Relaxed surfaces of ZnLiP (F-43m)

Miller indices refer to the conventional cell with roughly a = 5.7 Å. A slab's termination, or an adsorbate's site, needn't be the most stable one. Unless it was free, the lattice is the bulk crystal's, which may come from another functional.

A (111) slab (5 Li, 5 P and 5 Zn atoms), relaxed in r2SCAN+rVV10 with the first 5 atoms held:
15
Lattice="4.0211 0 0 -2.0106 3.4824 0 0 0 28.8346" pbc="T T F"
Zn 0 2.322 11.955
Li 0 0 13.596
P 0 2.322 14.417
Zn 2.011 1.161 15.238
Li 0 2.322 16.88
Li 0 2.322 6.959
P 2.011 1.161 7.835
Zn 0 0 8.606
Li 2.011 1.161 10.257
P 0 0 11.191
P 2.011 1.161 17.811
Zn 0 0 18.56
Li 2.011 1.161 20.198
P 0 0 21.241
Zn 0 2.322 21.577

A (110) slab (8 Li, 8 P and 8 Zn atoms), relaxed in r2SCAN+rVV10:
24
Lattice="4.0211 0 0 0 5.6867 0 0 0 28.134" pbc="T T F"
Li 0 2.902 6.772
P 2.011 1.416 6.986
Zn 0 0.322 7.453
Zn 2.011 2.774 8.988
P 0 4.21 9.005
Li 2.011 5.62 9.086
Li 0 2.814 11.039
P 2.011 1.397 11.061
Zn 0 5.66 11.058
Zn 2.011 2.807 13.063
P 0 4.235 13.054
Li 2.011 5.65 13.067
P 2.011 1.391 15.08
Li 0 2.806 15.067
Zn 0 5.651 15.071
Zn 2.011 2.817 17.076
P 0 4.241 17.072
Li 2.011 5.657 17.095
Li 0 2.777 19.048
P 2.011 1.367 19.129
Zn 0 5.617 19.146
Zn 2.011 3.166 20.681
P 0 4.26 21.148
Li 2.011 0.059 21.362

A (331) slab (10 Li, 10 P and 10 Zn atoms), relaxed in r2SCAN+rVV10 with the first 12 atoms held:
30
Lattice="4.0211 0 0 2.0106 8.7639 0 0 0 26.454" pbc="T T F"
Li 4.021 3.69 10.944
P 2.011 2.306 11.27
Zn 4.021 0.923 11.596
Li 2.011 6.919 12.249
P 4.021 5.535 12.575
Zn 2.011 4.151 12.901
Li 2.011 1.384 13.553
P 0 0 13.879
Zn 4.021 7.38 14.205
Li 4.021 4.613 14.858
P 2.011 3.229 15.184
Zn 4.021 1.845 15.51
Li 4.021 2.904 6.846
P 2.011 1.429 7.312
Zn 4.021 0.476 7.998
Li 2.011 5.942 8.199
P 4.021 4.62 8.648
Zn 2.011 3.244 8.947
Li 2.011 0.458 9.659
P 2.011 7.826 9.951
Zn 4.021 6.426 10.209
Li 2.011 7.734 16.08
P 4.021 6.415 16.587
Zn 2.011 5.008 16.917
Li 2.011 2.35 17.446
Zn 4.021 8.463 17.694
P 4.021 0.879 17.864
Zn 4.021 2.948 19.036
Li 4.021 5.609 19.056
P 2.011 4.14 19.187

A (211) slab (10 Li, 10 P and 10 Zn atoms), relaxed in r2SCAN+rVV10 with the first 12 atoms held:
30
Lattice="4.0211 0 0 0 9.8497 0 0 0 24.5072" pbc="T T F"
Zn 2.011 0 10.512
Li 2.011 4.925 10.512
P 2.011 7.387 10.512
Li 0 1.642 11.673
P 0 4.104 11.673
Zn 0 6.566 11.673
P 2.011 0.821 12.834
Zn 2.011 3.283 12.834
Li 2.011 8.208 12.834
Zn 0 0 13.995
Li 0 4.925 13.995
P 0 7.387 13.995
P 0 7.291 6.659
Li 0 4.787 6.776
Zn 2.011 6.599 7.666
Zn 0 9.011 8.002
Li 2.011 1.754 8.117
P 2.011 4.179 8.138
Li 0 6.39 9.188
Zn 0 3.397 9.292
P 0 0.913 9.367
Li 2.011 1.601 15.13
P 2.011 4.118 15.204
Zn 2.011 6.596 15.243
Zn 0 3.118 15.92
P 0 0.833 16.381
Li 0 8.047 16.36
Zn 2.011 9.61 17.084
P 2.011 7.361 17.528
Li 0 6.684 18.551
